Relaxed crystal structures

Mg4Ti5OsO16 (P1), relaxed in r2SCAN:
{"group": "P1", "cell": {"a": 5.93, "b": 5.926, "c": 9.435, "alpha": 90.08, "beta": 90.21, "gamma": 59.7}, "sites": [["Mg", "1a", 0.3333, 0.3333, 0.0011], ["Mg", "1a", 0.6635, 0.6764, 0.4941], ["Mg", "1a", 0.3368, 0.3299, 0.3897], ["Mg", "1a", 0.6739, 0.6671, 0.8919], ["Os", "1a", 0.1712, 0.6569, 0.6705], ["Ti", "1a", 0.3273, 0.8568, 0.1694], ["Ti", "1a", 0.1571, 0.1497, 0.6685], ["Ti", "1a", 0.8176, 0.3245, 0.1718], ["Ti", "1a", 0.6497, 0.1857, 0.6771], ["Ti", "1a", 0.8603, 0.8148, 0.1717], ["O", "1a", 0.0005, -0.0007, 0.0654], ["O", "1a", -0.0048, -0.0025, 0.5651], ["O", "1a", 0.3289, 0.317, 0.7907], ["O", "1a", 0.6689, 0.6668, 0.2821], ["O", "1a", 0.1703, 0.6694, 0.269], ["O", "1a", 0.3265, 0.8324, 0.7747], ["O", "1a", 0.1624, 0.1656, 0.2699], ["O", "1a", 0.8317, 0.333, 0.7678], ["O", "1a", 0.6736, 0.1593, 0.2693], ["O", "1a", 0.83, 0.8436, 0.77], ["O", "1a", 0.4703, 0.0429, 0.5501], ["O", "1a", 0.9638, 0.5215, 0.0493], ["O", "1a", 0.4927, 0.477, 0.5384], ["O", "1a", 0.5146, 0.9622, 0.0487], ["O", "1a", 0.035, 0.4829, 0.5468], ["O", "1a", 0.5244, 0.5134, 0.0482]]}

Mg4Ti5NbO16 (P1), relaxed in r2SCAN:
{"group": "P1", "cell": {"a": 5.939, "b": 5.952, "c": 9.424, "alpha": 90.24, "beta": 89.98, "gamma": 60.08}, "sites": [["Mg", "1a", 0.3333, 0.3333, 0.0011], ["Mg", "1a", 0.6605, 0.6791, 0.4955], ["Mg", "1a", 0.3305, 0.3385, 0.392], ["Mg", "1a", 0.664, 0.6711, 0.8967], ["Nb", "1a", 0.1556, 0.6873, 0.6776], ["Ti", "1a", 0.3225, 0.864, 0.1743], ["Ti", "1a", 0.1563, 0.177, 0.6712], ["Ti", "1a", 0.8121, 0.3292, 0.1736], ["Ti", "1a", 0.6668, 0.1784, 0.6713], ["Ti", "1a", 0.8577, 0.8186, 0.1732], ["O", "1a", -0.0018, 0.0034, 0.0684], ["O", "1a", -0.0078, 0.0149, 0.5635], ["O", "1a", 0.3288, 0.3424, 0.7886], ["O", "1a", 0.6639, 0.672, 0.284], ["O", "1a", 0.1643, 0.6776, 0.2726], ["O", "1a", 0.3252, 0.8468, 0.7781], ["O", "1a", 0.158, 0.1721, 0.2722], ["O", "1a", 0.831, 0.3382, 0.7717], ["O", "1a", 0.6693, 0.1657, 0.2722], ["O", "1a", 0.8266, 0.8479, 0.778], ["O", "1a", 0.4757, 0.0478, 0.5508], ["O", "1a", 0.9624, 0.5266, 0.051], ["O", "1a", 0.4768, 0.4933, 0.547], ["O", "1a", 0.5124, 0.9658, 0.052], ["O", "1a", 0.0299, 0.4936, 0.5468], ["O", "1a", 0.5213, 0.5162, 0.0511]]}

Mg4Ti5NbO16 (P1), relaxed in r2SCANh:
{"group": "P1", "cell": {"a": 5.94, "b": 5.943, "c": 9.397, "alpha": 90.31, "beta": 89.99, "gamma": 60.01}, "sites": [["Mg", "1a", 0.3333, 0.3333, 0.0011], ["Mg", "1a", 0.6602, 0.6793, 0.4955], ["Mg", "1a", 0.3309, 0.338, 0.3914], ["Mg", "1a", 0.665, 0.6697, 0.8958], ["Nb", "1a", 0.1569, 0.6853, 0.6773], ["Ti", "1a", 0.3231, 0.8638, 0.1733], ["Ti", "1a", 0.1557, 0.1777, 0.6706], ["Ti", "1a", 0.8123, 0.3286, 0.1731], ["Ti", "1a", 0.6664, 0.1781, 0.6706], ["Ti", "1a", 0.8587, 0.8176, 0.173], ["O", "1a", -0.0014, 0.0025, 0.0683], ["O", "1a", -0.0041, 0.008, 0.5635], ["O", "1a", 0.327, 0.3457, 0.7887], ["O", "1a", 0.6639, 0.6719, 0.2832], ["O", "1a", 0.1646, 0.6768, 0.2709], ["O", "1a", 0.3267, 0.8419, 0.7772], ["O", "1a", 0.1584, 0.1712, 0.2711], ["O", "1a", 0.8313, 0.3375, 0.7705], ["O", "1a", 0.67, 0.1653, 0.2711], ["O", "1a", 0.8304, 0.8426, 0.7773], ["O", "1a", 0.4758, 0.0479, 0.5502], ["O", "1a", 0.9623, 0.5258, 0.051], ["O", "1a", 0.4749, 0.4948, 0.5455], ["O", "1a", 0.5121, 0.9651, 0.0515], ["O", "1a", 0.0299, 0.4951, 0.5455], ["O", "1a", 0.5225, 0.5151, 0.0511]]}

Mg4Ti5MoO16 (P1), relaxed in r2SCAN:
{"group": "P1", "cell": {"a": 5.919, "b": 5.943, "c": 9.421, "alpha": 90.24, "beta": 90, "gamma": 60.12}, "sites": [["Mg", "1a", 0.3333, 0.3333, 0.0011], ["Mg", "1a", 0.6605, 0.6782, 0.4977], ["Mg", "1a", 0.3302, 0.339, 0.3944], ["Mg", "1a", 0.6645, 0.6707, 0.8979], ["Mo", "1a", 0.1587, 0.6838, 0.6806], ["Ti", "1a", 0.3233, 0.8181, 0.1749], ["Ti", "1a", 0.1527, 0.1789, 0.6725], ["Ti", "1a", 0.8589, 0.3295, 0.1749], ["Ti", "1a", 0.6675, 0.1755, 0.6712], ["Ti", "1a", 0.8121, 0.865, 0.1761], ["O", "1a", -0.0019, 0.0035, 0.0697], ["O", "1a", -0.0114, 0.0231, 0.565], ["O", "1a", 0.3361, 0.328, 0.7903], ["O", "1a", 0.6639, 0.6719, 0.2858], ["O", "1a", 0.1571, 0.6782, 0.2747], ["O", "1a", 0.3284, 0.8465, 0.776], ["O", "1a", 0.165, 0.1659, 0.2736], ["O", "1a", 0.8318, 0.3354, 0.7747], ["O", "1a", 0.6688, 0.173, 0.2735], ["O", "1a", 0.8258, 0.8454, 0.776], ["O", "1a", 0.4775, 0.0461, 0.5516], ["O", "1a", 0.9623, 0.5166, 0.0525], ["O", "1a", 0.4803, 0.4879, 0.5495], ["O", "1a", 0.5215, 0.9657, 0.0532], ["O", "1a", 0.0312, 0.4875, 0.5496], ["O", "1a", 0.5101, 0.5271, 0.0524]]}

AgMg4Ti5O16 (P1), relaxed in r2SCAN:
{"group": "P1", "cell": {"a": 5.908, "b": 5.989, "c": 9.372, "alpha": 90.29, "beta": 89.97, "gamma": 60.45}, "sites": [["Mg", "1a", 0.3333, 0.3333, 0.0011], ["Mg", "1a", 0.6546, 0.6909, 0.496], ["Mg", "1a", 0.3287, 0.3418, 0.3893], ["Mg", "1a", 0.6655, 0.6681, 0.8913], ["Ag", "1a", 0.1627, 0.6732, 0.6637], ["Ti", "1a", 0.3206, 0.867, 0.1716], ["Ti", "1a", 0.1617, 0.1677, 0.6725], ["Ti", "1a", 0.8099, 0.3323, 0.1708], ["Ti", "1a", 0.6715, 0.1711, 0.6738], ["Ti", "1a", 0.8558, 0.8213, 0.1685], ["O", "1a", -0.0041, 0.0072, 0.065], ["O", "1a", -0.0213, 0.042, 0.5528], ["O", "1a", 0.3476, 0.3041, 0.7899], ["O", "1a", 0.6621, 0.6754, 0.2817], ["O", "1a", 0.162, 0.6826, 0.2697], ["O", "1a", 0.3244, 0.8531, 0.7699], ["O", "1a", 0.158, 0.176, 0.2672], ["O", "1a", 0.8318, 0.3364, 0.7707], ["O", "1a", 0.6651, 0.1701, 0.2677], ["O", "1a", 0.8201, 0.8541, 0.7693], ["O", "1a", 0.471, 0.0554, 0.5453], ["O", "1a", 0.9613, 0.5309, 0.0474], ["O", "1a", 0.4859, 0.4871, 0.5428], ["O", "1a", 0.513, 0.9647, 0.0472], ["O", "1a", 0.0264, 0.4876, 0.5426], ["O", "1a", 0.5201, 0.5191, 0.0477]]}

Mg4AuTi5O16 (P1), relaxed in r2SCAN:
{"group": "P1", "cell": {"a": 5.908, "b": 6.007, "c": 9.378, "alpha": 90.17, "beta": 89.91, "gamma": 60.49}, "sites": [["Mg", "1a", 0.3333, 0.3333, 0.0011], ["Mg", "1a", 0.6523, 0.693, 0.4935], ["Mg", "1a", 0.3269, 0.3422, 0.387], ["Mg", "1a", 0.6616, 0.6715, 0.8896], ["Au", "1a", 0.1618, 0.6751, 0.6617], ["Ti", "1a", 0.3189, 0.8681, 0.1705], ["Ti", "1a", 0.1508, 0.1761, 0.6745], ["Ti", "1a", 0.808, 0.333, 0.1691], ["Ti", "1a", 0.6679, 0.1674, 0.6686], ["Ti", "1a", 0.8544, 0.8218, 0.1659], ["O", "1a", -0.0055, 0.0086, 0.0636], ["O", "1a", -0.0269, 0.0538, 0.5497], ["O", "1a", 0.3504, 0.2971, 0.7906], ["O", "1a", 0.6609, 0.676, 0.2799], ["O", "1a", 0.1601, 0.6838, 0.2682], ["O", "1a", 0.3213, 0.8553, 0.7677], ["O", "1a", 0.1569, 0.1767, 0.2652], ["O", "1a", 0.8289, 0.3388, 0.7699], ["O", "1a", 0.6627, 0.1716, 0.2653], ["O", "1a", 0.8211, 0.8546, 0.7683], ["O", "1a", 0.4725, 0.0573, 0.5436], ["O", "1a", 0.9603, 0.5328, 0.0456], ["O", "1a", 0.4834, 0.4906, 0.5412], ["O", "1a", 0.512, 0.965, 0.046], ["O", "1a", 0.0244, 0.4901, 0.5417], ["O", "1a", 0.5186, 0.5207, 0.0463]]}

Mg4Ti5TaO16 (P1), relaxed in r2SCAN:
{"group": "P1", "cell": {"a": 5.949, "b": 5.96, "c": 9.422, "alpha": 90.25, "beta": 90.02, "gamma": 60.07}, "sites": [["Mg", "1a", 0.3333, 0.3333, 0.0011], ["Mg", "1a", 0.6603, 0.6795, 0.4955], ["Mg", "1a", 0.3316, 0.3373, 0.3917], ["Mg", "1a", 0.6653, 0.6698, 0.896], ["Ta", "1a", 0.1587, 0.6834, 0.6765], ["Ti", "1a", 0.3239, 0.8167, 0.173], ["Ti", "1a", 0.1563, 0.1754, 0.6713], ["Ti", "1a", 0.86, 0.3285, 0.1736], ["Ti", "1a", 0.6685, 0.175, 0.6714], ["Ti", "1a", 0.8125, 0.8645, 0.1737], ["O", "1a", -0.0013, 0.0028, 0.0685], ["O", "1a", -0.0029, 0.0059, 0.5636], ["O", "1a", 0.3267, 0.3469, 0.7887], ["O", "1a", 0.6643, 0.6715, 0.2837], ["O", "1a", 0.1585, 0.6764, 0.2718], ["O", "1a", 0.327, 0.8422, 0.778], ["O", "1a", 0.1653, 0.1649, 0.2719], ["O", "1a", 0.8318, 0.3363, 0.7716], ["O", "1a", 0.6702, 0.1713, 0.2719], ["O", "1a", 0.8317, 0.8415, 0.778], ["O", "1a", 0.4763, 0.0479, 0.5499], ["O", "1a", 0.9626, 0.515, 0.0511], ["O", "1a", 0.4747, 0.4956, 0.5464], ["O", "1a", 0.5226, 0.9655, 0.0515], ["O", "1a", 0.03, 0.4953, 0.5464], ["O", "1a", 0.5112, 0.5261, 0.0511]]}

Mg4ZrTi5O16 (P1), relaxed in r2SCAN:
{"group": "P1", "cell": {"a": 5.964, "b": 6.023, "c": 9.383, "alpha": 89.86, "beta": 89.94, "gamma": 60.3}, "sites": [["Mg", "1a", 0.3333, 0.3333, 0.0011], ["Mg", "1a", 0.6622, 0.6762, 0.4938], ["Mg", "1a", 0.3285, 0.3391, 0.3904], ["Mg", "1a", 0.6566, 0.6833, 0.8938], ["Zr", "1a", 0.1711, 0.6832, 0.6754], ["Ti", "1a", 0.3214, 0.8182, 0.1706], ["Ti", "1a", 0.1264, 0.196, 0.6784], ["Ti", "1a", 0.861, 0.3318, 0.1702], ["Ti", "1a", 0.6598, 0.1567, 0.6646], ["Ti", "1a", 0.8081, 0.8712, 0.1735], ["O", "1a", -0.0041, 0.0074, 0.0669], ["O", "1a", -0.0171, 0.0294, 0.5651], ["O", "1a", 0.3306, 0.336, 0.7868], ["O", "1a", 0.663, 0.6728, 0.2808], ["O", "1a", 0.1545, 0.6814, 0.2714], ["O", "1a", 0.3206, 0.8755, 0.7754], ["O", "1a", 0.1629, 0.1689, 0.2685], ["O", "1a", 0.8207, 0.3467, 0.7722], ["O", "1a", 0.6659, 0.175, 0.2677], ["O", "1a", 0.8116, 0.8606, 0.7732], ["O", "1a", 0.4824, 0.0464, 0.5445], ["O", "1a", 0.96, 0.5184, 0.0474], ["O", "1a", 0.4842, 0.4866, 0.543], ["O", "1a", 0.5209, 0.9681, 0.0507], ["O", "1a", 0.0296, 0.4844, 0.5464], ["O", "1a", 0.5025, 0.5353, 0.0477]]}
